Relaxed crystal structures

YPtCrO5 (I4/mmm), relaxed in r2SCAN+U:
{"group": "I4/mmm", "cell": {"a": 5.315, "c": 16.617}, "sites": [["Y", "4c", 0, 0.5, 0], ["Pt", "4e", 0, 0, 0.1018], ["Cr", "4e", 0, 0, 0.371], ["O", "4e", 0, 0, 0.278], ["O", "16m", 0.2336, 0.2336, 0.4146]]}

YPtCrO5 (Pbam), relaxed in r2SCAN+U:
{"group": "Pbam", "cell": {"a": 6.934, "b": 8.698, "c": 6.035}, "sites": [["Y", "4g", 0.1178, 0.1683, 0], ["Pt", "4f", 0, 0.5, 0.2503], ["Cr", "4h", 0.4134, 0.3503, 0.5], ["O", "4e", 0, 0, 0.2753], ["O", "4g", 0.1719, 0.4341, 0], ["O", "4h", 0.1534, 0.4115, 0.5], ["O", "8i", 0.3797, 0.2113, 0.2396]]}

YPtCrO5 (P212121), relaxed in r2SCAN+U:
{"group": "P2_12_12_1", "cell": {"a": 5.532, "b": 12.217, "c": 5.17}, "sites": [["Y", "4a", 0.242, 0.2507, 0.2265], ["Pt", "4a", 0.1715, 0.0893, 0.7587], ["Cr", "4a", 0.1805, 0.4137, 0.7558], ["O", "4a", 0.1431, 0.2502, 0.6383], ["O", "4a", 0.4692, 0.1374, 0.9567], ["O", "4a", 0.4653, 0.3637, 0.9415], ["O", "4a", 0.8417, 0.0607, 0.5941], ["O", "4a", 0.8489, 0.4373, 0.5874]]}

YPtCrO5 (P21/c), relaxed in r2SCAN+U:
{"group": "P2_1/c", "cell": {"a": 5.124, "b": 12.06, "c": 6.15, "beta": 107.53}, "sites": [["Y", "4e", 0.5802, 0.2406, 0.2703], ["Pt", "4e", 0.092, 0.1022, 0.1483], ["Cr", "4e", 0.0967, 0.0973, 0.6487], ["O", "4e", 0.9249, 0.2545, 0.1075], ["O", "4e", 0.3516, 0.1357, 0.4716], ["O", "4e", 0.3506, 0.1372, 0.9538], ["O", "4e", 0.8405, 0.0664, 0.3359], ["O", "4e", 0.8386, 0.0648, 0.8345]]}

YPtCrO5 (P-1), relaxed in r2SCAN+U:
{"group": "P-1", "cell": {"a": 5.52, "b": 25.009, "c": 5.061, "alpha": 90.03, "beta": 89.98, "gamma": 84.82}, "sites": [["Cr", "1b", 0, 0, 0.5], ["Cr", "1d", 0.5, 0, 0], ["Cr", "2i", 0.936, 0.154, 0.502], ["Cr", "2i", 0.4365, 0.1532, 0.001], ["Cr", "2i", 0.8729, 0.3116, 0.4927], ["Pt", "2i", 0.3777, 0.3101, 0.0059], ["Pt", "2i", 0.1862, 0.403, 0.4989], ["Pt", "2i", 0.6896, 0.4039, 0.0012], ["Pt", "1h", 0.5, 0.5, 0.5], ["Pt", "1c", 0, 0.5, 0], ["Y", "2i", 0.0388, 0.0768, 0.9782], ["Y", "2i", 0.5394, 0.0769, 0.5228], ["Y", "2i", 0.8403, 0.2295, 0.023], ["Y", "2i", 0.3344, 0.2298, 0.4726], ["O", "2i", 0.2962, 0.0167, 0.6886], ["O", "2i", 0.7961, 0.0166, 0.8117], ["O", "2i", 0.9357, 0.0769, 0.4006], ["O", "2i", 0.4361, 0.0768, 0.1001], ["O", "2i", 0.2459, 0.137, 0.6898], ["O", "2i", 0.7459, 0.1371, 0.8122], ["O", "2i", 0.627, 0.1689, 0.3114], ["O", "2i", 0.1277, 0.1687, 0.1892], ["O", "2i", 0.9377, 0.232, 0.6046], ["O", "2i", 0.4408, 0.231, 0.8882], ["O", "2i", 0.5955, 0.2848, 0.3066], ["O", "2i", 0.0914, 0.2844, 0.1992], ["O", "2i", 0.1885, 0.3277, 0.6624], ["O", "2i", 0.6937, 0.3286, 0.8376], ["O", "2i", 0.8693, 0.3819, 0.3426], ["O", "2i", 0.3656, 0.384, 0.1496], ["O", "2i", 0.5041, 0.4257, 0.6564], ["O", "2i", 0.0043, 0.4258, 0.8428], ["O", "2i", 0.1821, 0.4775, 0.3457], ["O", "2i", 0.6818, 0.4781, 0.1535]]}

YPtCrO5 (P212121), relaxed in r2SCAN+U:
{"group": "P2_12_12_1", "cell": {"a": 7.063, "b": 9.869, "c": 5.055}, "sites": [["Y", "4a", 0.237, 0.2475, 0.9516], ["Pt", "4a", 0.9214, 0.0582, 0.4966], ["Cr", "4a", 0.9213, 0.4376, 0.4998], ["O", "4a", 0.881, 0.2512, 0.6511], ["O", "4a", 0.0125, 0.1188, 0.1444], ["O", "4a", 0.0178, 0.3779, 0.1585], ["O", "4a", 0.1716, 0.0513, 0.6873], ["O", "4a", 0.1672, 0.4404, 0.6876]]}

YPtCrO5 (Pna21), relaxed in r2SCAN+U:
{"group": "Pna2_1", "cell": {"a": 7.053, "b": 5.056, "c": 9.881}, "sites": [["Y", "4a", 0.2378, 0.7004, 0.253], ["Pt", "4a", 0.921, 0.2499, 0.0616], ["Cr", "4a", 0.9246, 0.2455, 0.4403], ["O", "4a", 0.8818, 0.401, 0.2544], ["O", "4a", 0.0141, 0.8971, 0.1224], ["O", "4a", 0.0185, 0.9049, 0.3811], ["O", "4a", 0.1695, 0.4425, 0.0572], ["O", "4a", 0.1707, 0.4314, 0.4473]]}

YPtCrO5 (P21/c), relaxed in r2SCAN+U:
{"group": "P2_1/n", "cell": {"a": 5.071, "b": 7.074, "c": 9.857, "beta": 90.34}, "sites": [["Y", "4e", 0.7019, 0.2364, 0.2532], ["Pt", "4e", 0.2485, 0.9186, 0.0604], ["Cr", "4e", 0.2453, 0.9287, 0.4402], ["O", "4e", 0.4012, 0.8794, 0.2516], ["O", "4e", 0.9022, 0.0179, 0.1223], ["O", "4e", 0.901, 0.0112, 0.3811], ["O", "4e", 0.4347, 0.1699, 0.0519], ["O", "4e", 0.4422, 0.1688, 0.4423]]}

YPtCrO5 (Pmn21), relaxed in r2SCAN+U:
{"group": "Pmn2_1", "cell": {"a": 9.856, "b": 7.062, "c": 5.062}, "sites": [["Y", "2a", 0, 0.9869, 0.7], ["Y", "2a", 0, 0.488, 0.7967], ["Pt", "4b", 0.8082, 0.673, 0.2396], ["Cr", "4b", 0.8135, 0.1692, 0.2421], ["O", "2a", 0, 0.6381, 0.4056], ["O", "2a", 0, 0.1275, 0.1007], ["O", "4b", 0.8678, 0.7643, 0.8883], ["O", "4b", 0.8727, 0.2679, 0.5854], ["O", "4b", 0.8017, 0.9218, 0.4315], ["O", "4b", 0.8089, 0.4172, 0.0565]]}

YPtGaO5 (Pbam), relaxed in r2SCAN+U:
{"group": "Pbam", "cell": {"a": 7.217, "b": 8.639, "c": 5.935}, "sites": [["Y", "4g", 0.1279, 0.1669, 0], ["Pt", "4f", 0, 0.5, 0.2505], ["Ga", "4h", 0.4008, 0.3536, 0.5], ["O", "4e", 0, 0, 0.2762], ["O", "4g", 0.1705, 0.4357, 0], ["O", "4h", 0.1553, 0.4221, 0.5], ["O", "8i", 0.3891, 0.2141, 0.2418]]}

YPtGaO5 (P212121), relaxed in r2SCAN+U:
{"group": "P2_12_12_1", "cell": {"a": 7.064, "b": 9.82, "c": 5.084}, "sites": [["Y", "4a", 0.2366, 0.2472, 0.9548], ["Pt", "4a", 0.9202, 0.0584, 0.492], ["Ga", "4a", 0.9206, 0.4336, 0.504], ["O", "4a", 0.8787, 0.253, 0.6483], ["O", "4a", 0.0105, 0.1188, 0.1423], ["O", "4a", 0.0175, 0.379, 0.1604], ["O", "4a", 0.1688, 0.0498, 0.6847], ["O", "4a", 0.1664, 0.4406, 0.6938]]}
